Relaxed crystal structures

TlI (Cmcm), relaxed in rev-vdW-DF2:
{"group": "Cmcm", "cell": {"a": 4.596, "b": 12.947, "c": 5.25}, "sites": [["Tl", "4c", 0, 0.1077, 0.25], ["I", "4c", 0, 0.3658, 0.25]]}

InI (Cmcm), relaxed in rev-vdW-DF2:
{"group": "Cmcm", "cell": {"a": 4.79, "b": 12.778, "c": 4.832}, "sites": [["In", "4c", 0, 0.1015, 0.25], ["I", "4c", 0, 0.3557, 0.25]]}

PbS (Cmcm), relaxed in rev-vdW-DF2:
{"group": "Cmcm", "cell": {"a": 4.139, "b": 11.747, "c": 4.294}, "sites": [["Pb", "4c", 0, 0.1281, 0.25], ["S", "4c", 0, 0.3591, 0.25]]}

RaS (Cmcm), relaxed in rev-vdW-DF2:
{"group": "Cmcm", "cell": {"a": 4.192, "b": 12.255, "c": 5.061}, "sites": [["Ra", "4c", 0, 0.1189, 0.25], ["S", "4c", 0, 0.3789, 0.25]]}

BN (P63/mmc), relaxed in rev-vdW-DF2:
{"group": "P6_3/mmc", "cell": {"a": 2.511, "c": 6.54}, "sites": [["B", "2c", "1/3", "2/3", 0.25], ["N", "2d", "1/3", "2/3", 0.75]]}

GaCl (Cmcm), relaxed in rev-vdW-DF2:
{"group": "Cmcm", "cell": {"a": 4.173, "b": 11.306, "c": 4.207}, "sites": [["Ga", "4c", 0, 0.1115, 0.25], ["Cl", "4c", 0, 0.3488, 0.25]]}

TlCl (Cmcm), relaxed in rev-vdW-DF2:
{"group": "Cmcm", "cell": {"a": 4.206, "b": 12.041, "c": 4.8}, "sites": [["Tl", "4c", 0, 0.1142, 0.25], ["Cl", "4c", 0, 0.3633, 0.25]]}
